Relaxed structures: In0.375Ga0.625As/In0.1875Al0.5Ga0.3125As on In0.125Al0.875As(001)

Each layer is strained to the substrate's lattice, and an alloy is one quasirandom cell.

Bulk In0.1875Al0.5Ga0.3125As, strained in its (001) plane (8 Al, 16 As, 5 Ga and 3 In atoms), relaxed in r2SCAN+rVV10:
32
Lattice="8.0865 0 0 0 8.0865 0 0 0 11.5195" pbc="T T T"
In 8.086 0.001 0.722
Al 0.002 4.044 0.71
Al 4.042 4.042 0.721
Al 4.041 8.085 0.722
As 2.035 4.042 2.133
As 6.053 4.042 2.131
As 2.128 0.004 2.219
As 5.953 0.001 2.221
Al 2.069 2.039 3.581
Al 6.015 2.038 3.576
Al 6.018 6.048 3.57
Ga 2.073 6.05 3.574
As 8.085 2.023 4.862
As 0 6.063 4.863
As 4.043 2.035 5.067
As 4.047 6.051 5.064
In 0 4.044 6.482
Al 4.041 4.044 6.487
Ga 4.041 8.084 6.491
In 8.086 8.084 6.477
As 5.975 0.001 8.001
As 2.125 4.043 7.982
As 5.958 4.042 7.982
As 2.108 8.086 8
Ga 2.071 2.033 9.387
Al 6.023 2.035 9.384
Ga 2.068 6.052 9.385
Ga 6.017 6.053 9.383
As 0.001 2.114 10.717
As -0.001 5.976 10.719
As 4.048 2.02 10.848
As 4.043 6.064 10.849

A superlattice of the two layers (14 Al, 48 As, 21 Ga and 13 In atoms), relaxed in r2SCAN:
96
Lattice="8.0865 0 0 0 8.0865 0 0 0 35.0114" pbc="T T T"
Ga 0.002 4.093 0.651
Ga 4.042 4.079 0.684
Ga 4.042 8.04 0.66
In 0.002 8.058 0.703
As 2.017 4.134 2.067
As 6.07 4.136 2.065
As 2.14 7.991 2.18
As 5.947 7.99 2.178
In 2.063 2.056 3.633
In 6.024 2.057 3.631
Ga 2.057 6.024 3.624
Ga 6.029 6.024 3.624
As 0 6.059 4.981
As 4.043 5.957 5.103
As 0 2.01 5.169
As 4.044 2.128 5.291
In -0.001 4.084 6.694
Ga 4.043 4.088 6.704
In -0.001 8.03 6.7
In 4.043 8.042 6.701
As 2.123 4.065 8.216
As 5.962 4.065 8.216
As 2.022 8.079 8.33
As 6.064 8.079 8.33
Ga 2.056 2.061 9.666
Ga 6.029 2.061 9.666
Ga 2.055 6.038 9.664
Ga 6.029 6.038 9.664
As -0.001 2.137 11.029
As 8.085 5.963 10.986
As 4.042 2.017 11.144
As 4.042 6.069 11.099
Ga 4.042 4.072 12.512
Ga 8.085 4.081 12.518
Ga 4.042 8.052 12.549
In 8.085 8.067 12.504
As 2.032 4.127 13.913
As 6.052 4.126 13.913
As 2.103 7.995 14.027
As 5.981 7.996 14.028
In 2.052 2.054 15.486
In 6.03 2.055 15.488
Ga 2.049 6.023 15.466
Ga 6.034 6.023 15.465
As 8.084 5.96 16.847
As 4.042 6.036 16.939
As 8.086 2.12 17.049
As 4.039 2.027 17.143
Al 4.043 4.08 18.443
Al 4.043 8.034 18.41
In 8.083 8.03 18.447
Al 8.085 4.09 18.45
As 2.039 4.07 19.86
As 6.047 4.073 19.862
As 2.139 8.064 19.929
As 5.942 8.061 19.934
Al 2.072 2.036 21.274
Al 6.013 2.036 21.271
Ga 2.076 6.054 21.32
Al 6.016 6.053 21.318
As 8.085 2.022 22.563
As 0 6.065 22.604
As 4.043 2.035 22.772
As 4.047 6.051 22.806
Ga 4.042 0.003 24.211
In 8.086 0.01 24.201
In 0 4.034 24.207
Al 4.042 4.036 24.21
As 2.111 0.003 25.723
As 5.973 0.006 25.725
As 2.129 4.039 25.71
As 5.955 4.037 25.71
Ga 2.077 2.03 27.115
Al 6.018 2.032 27.113
Ga 2.073 6.056 27.114
Ga 6.015 6.056 27.109
As 0.002 2.112 28.433
As 0 5.979 28.445
As 4.05 2.011 28.586
As 4.044 6.074 28.595
Al 0.004 4.037 29.941
In 0 0.008 29.965
Al 4.042 0.006 30.009
Al 4.044 4.036 29.968
As 2.028 4.026 31.366
As 6.063 4.028 31.365
As 2.107 0.015 31.495
As 5.977 0.015 31.498
Ga 2.05 6.028 32.803
Al 6.045 6.029 32.795
Al 2.047 2.057 32.861
Al 6.042 2.059 32.858
As 0.001 5.99 34.139
As 0.001 2.114 34.219
As 4.05 6.04 34.23
As 4.044 2.037 34.312
